Relaxed crystal structures

CsMgAuSe2 (Cmme), relaxed in HSEsol:
{"group": "Cmme", "cell": {"a": 6.518, "b": 14.451, "c": 6.189}, "sites": [["Cs", "4g", 0, 0.25, 0.2776], ["Mg", "4a", 0.25, 0, 0], ["Au", "4d", 0, 0, 0.5], ["Se", "8m", 0, 0.1093, 0.7962]]}

CsLuSn2Se6 (P1), relaxed in HSEsol:
{"group": "P1", "cell": {"a": 6.809, "b": 7.034, "c": 7.267, "alpha": 101.99, "beta": 96.86, "gamma": 101.7}, "sites": [["Cs", "1a", 0, 0, 0], ["Lu", "1a", 0.4898, 0.1964, 0.5896], ["Sn", "1a", 0.6221, 0.456, 0.1684], ["Sn", "1a", 0.1917, 0.6017, 0.4544], ["Se", "1a", 0.1229, 0.2754, 0.5472], ["Se", "1a", 0.5639, 0.1155, 0.2322], ["Se", "1a", 0.2904, 0.5661, 0.1244], ["Se", "1a", 0.421, 0.8672, 0.7204], ["Se", "1a", 0.7728, 0.4465, 0.871], ["Se", "1a", 0.869, 0.7311, 0.4246]]}

CsPb2InSe6 (P1), relaxed in HSEsol:
{"group": "P1", "cell": {"a": 7.011, "b": 7.018, "c": 7.012, "alpha": 100.04, "beta": 99.95, "gamma": 100.73}, "sites": [["Cs", "1a", 0, 0, 0], ["In", "1a", 0.4697, 0.1804, 0.6059], ["Pb", "1a", 0.6155, 0.4537, 0.179], ["Pb", "1a", 0.1958, 0.6014, 0.4741], ["Se", "1a", 0.1204, 0.2549, 0.5602], ["Se", "1a", 0.5606, 0.1054, 0.2643], ["Se", "1a", 0.2745, 0.5605, 0.1183], ["Se", "1a", 0.4325, 0.8702, 0.759], ["Se", "1a", 0.7567, 0.4287, 0.8591], ["Se", "1a", 0.8757, 0.7485, 0.4281]]}

CsCuMoSe4 (I-4), relaxed in HSEsol:
{"group": "I-4", "cell": {"a": 8.491, "c": 5.509}, "sites": [["Cs", "2a", 0, 0, 0], ["Mo", "2c", 0, 0.5, 0.25], ["Cu", "2d", 0, 0.5, 0.75], ["Se", "8g", 0.1973, 0.3922, 0.0134]]}

CsTaSe3 (P63mc), relaxed in HSEsol:
{"group": "P6_3mc", "cell": {"a": 7.546, "c": 6.096}, "sites": [["Cs", "2b", "1/3", "2/3", 0.75], ["Ta", "2a", 0, 0, 0.0472], ["Se", "6c", 0.1591, 0.8409, 0.2547]]}

CsIn2NbSe6 (P1), relaxed in HSEsol:
{"group": "P1", "cell": {"a": 7.085, "b": 6.888, "c": 6.813, "alpha": 98.1, "beta": 103.21, "gamma": 99.38}, "sites": [["Cs", "1a", 0, 0, 0], ["Nb", "1a", 0.4605, 0.1813, 0.6241], ["In", "1a", 0.5867, 0.4895, 0.2032], ["In", "1a", 0.1711, 0.6167, 0.4485], ["Se", "1a", 0.1452, 0.2768, 0.5821], ["Se", "1a", 0.557, 0.1346, 0.3107], ["Se", "1a", 0.2423, 0.5585, 0.1014], ["Se", "1a", 0.4364, 0.8743, 0.7495], ["Se", "1a", 0.7159, 0.4242, 0.8688], ["Se", "1a", 0.8617, 0.7589, 0.4399]]}

CsTlSn2Se6 (P1), relaxed in HSEsol:
{"group": "P1", "cell": {"a": 8.095, "b": 7.905, "c": 7.166, "alpha": 82.16, "beta": 125.57, "gamma": 118.36}, "sites": [["Cs", "1a", 0.757, 0.621, 0.428], ["Tl", "1a", 0.207, 0.3086, 0.4975], ["Sn", "1a", 0.7696, 0.0793, 0.7363], ["Sn", "1a", 0.2044, 0.926, 0.1491], ["Se", "1a", -0.2565, 0.773, -0.0945], ["Se", "1a", 1.2266, 0.2227, 0.9551], ["Se", "1a", 0.673, 0.0762, 0.3343], ["Se", "1a", 0.3106, 0.9572, 0.5554], ["Se", "1a", 0.1979, 0.6214, 0.051], ["Se", "1a", 0.8171, 0.3738, 0.9165]]}
